Relaxed structures: InAs/Al0.5625Ga0.4375Sb on InAs(110)

Each layer is strained to the substrate's lattice, and an alloy is one quasirandom cell.

A superlattice of the two layers (Al18As32Ga14In32Sb32), relaxed in r2SCAN:
128
Lattice="8.6069 0 0 0 12.172 0 0 0 34.682" pbc="T T T"
As 2.155 4.46 1.03
As 6.455 4.456 1.026
As 6.455 10.542 1.03
As 2.154 10.552 1.046
In 4.308 5.985 1.083
In 8.606 5.984 1.083
In 4.309 12.075 1.09
In 8.604 12.076 1.086
As 0.001 1.404 3.244
As 4.306 1.408 3.245
In 2.153 2.925 3.187
In 6.458 2.926 3.188
As 0.002 7.488 3.242
As 4.306 7.491 3.241
In 2.153 9.009 3.198
In 6.458 9.01 3.189
As 2.155 4.446 5.35
As 6.458 4.447 5.35
In 0.003 5.97 5.394
In 4.306 5.97 5.392
As 2.154 10.532 5.356
As 6.458 10.531 5.351
In 0.002 12.055 5.394
In 4.307 12.055 5.393
As 0.002 1.407 7.543
As 4.306 1.406 7.542
In 2.154 2.93 7.51
In 6.457 2.93 7.51
As 0.002 7.492 7.543
As 4.306 7.491 7.544
In 2.154 9.015 7.514
In 6.457 9.015 7.511
As 2.155 4.449 9.668
As 6.458 4.448 9.669
In 0.003 5.972 9.699
In 4.307 5.973 9.702
As 2.155 10.536 9.67
As 6.458 10.535 9.668
In 0.003 12.059 9.699
In 4.307 12.059 9.699
In 2.154 2.927 11.817
In 6.457 2.927 11.82
In 2.154 9.013 11.819
In 6.457 9.013 11.817
As 0.002 1.403 11.858
As 4.306 1.404 11.857
As 0.002 7.491 11.856
As 4.306 7.49 11.861
As 2.154 4.452 13.966
As 6.456 4.452 13.969
In 0.002 5.97 14.015
In 4.305 5.973 14.025
As 2.154 10.533 13.971
As 6.457 10.535 13.968
In 0.002 12.055 14.018
In 4.305 12.055 14.016
In 2.155 2.952 16.124
In 6.454 2.952 16.129
In 2.156 9.029 16.129
In 6.452 9.029 16.124
As 0.001 1.425 16.17
As 4.305 1.422 16.171
As 4.305 7.498 16.19
As 8.606 7.505 16.172
Al 4.307 0.121 18.243
Al 8.603 0.124 18.242
Al 8.605 6.208 18.246
Sb 2.156 4.674 18.346
Ga 4.306 6.192 18.271
Sb 2.152 10.762 18.342
Sb 6.455 10.755 18.341
Sb 6.451 4.665 18.357
Sb 4.306 1.617 20.464
Sb 8.595 1.632 20.452
Al 2.154 3.163 20.526
Ga 6.441 3.158 20.528
Sb 0 7.708 20.457
Sb 4.302 7.697 20.466
Al 2.155 9.247 20.516
Al 6.45 9.245 20.52
Ga 4.307 0.124 22.655
Al 8.601 0.132 22.653
Sb 2.157 4.676 22.706
Sb 6.447 4.666 22.695
Ga 4.306 6.2 22.658
Al 8.602 6.206 22.654
Sb 2.157 10.769 22.692
Sb 6.446 10.757 22.705
Sb 4.301 1.63 24.833
Sb 8.605 1.649 24.839
Sb 4.304 7.703 24.842
Sb 8.593 7.721 24.838
Ga 2.159 3.166 24.872
Ga 6.443 3.164 24.871
Ga 6.439 9.241 24.87
Al 2.151 9.251 24.873
Al 4.307 0.119 27.022
Al 8.599 0.127 27.019
Sb 2.159 4.67 27.047
Ga 4.307 6.196 27.019
Al 8.602 6.203 27.02
Sb 6.453 10.746 27.047
Sb 6.445 4.66 27.056
Sb 2.15 10.759 27.061
Sb 4.307 1.624 29.214
Sb 8.593 1.64 29.204
Al 2.154 3.169 29.25
Ga 6.441 3.165 29.248
Sb -0.001 7.709 29.209
Sb 4.301 7.694 29.202
Al 6.449 9.243 29.248
Al 2.155 9.246 29.252
Ga 4.307 0.12 31.385
Al 8.603 0.127 31.384
Sb 6.447 4.664 31.435
Ga 4.305 6.199 31.382
Al 8.604 6.204 31.393
Sb 2.158 10.761 31.444
Sb 6.447 10.752 31.449
Sb 2.158 4.67 31.452
Sb 4.305 1.624 33.55
Sb 4.302 7.708 33.546
Sb 0.001 1.641 33.556
Ga 2.16 3.154 33.635
Ga 6.449 3.154 33.625
Sb 8.602 7.725 33.559
Ga 6.444 9.235 33.634
Al 2.155 9.258 33.654
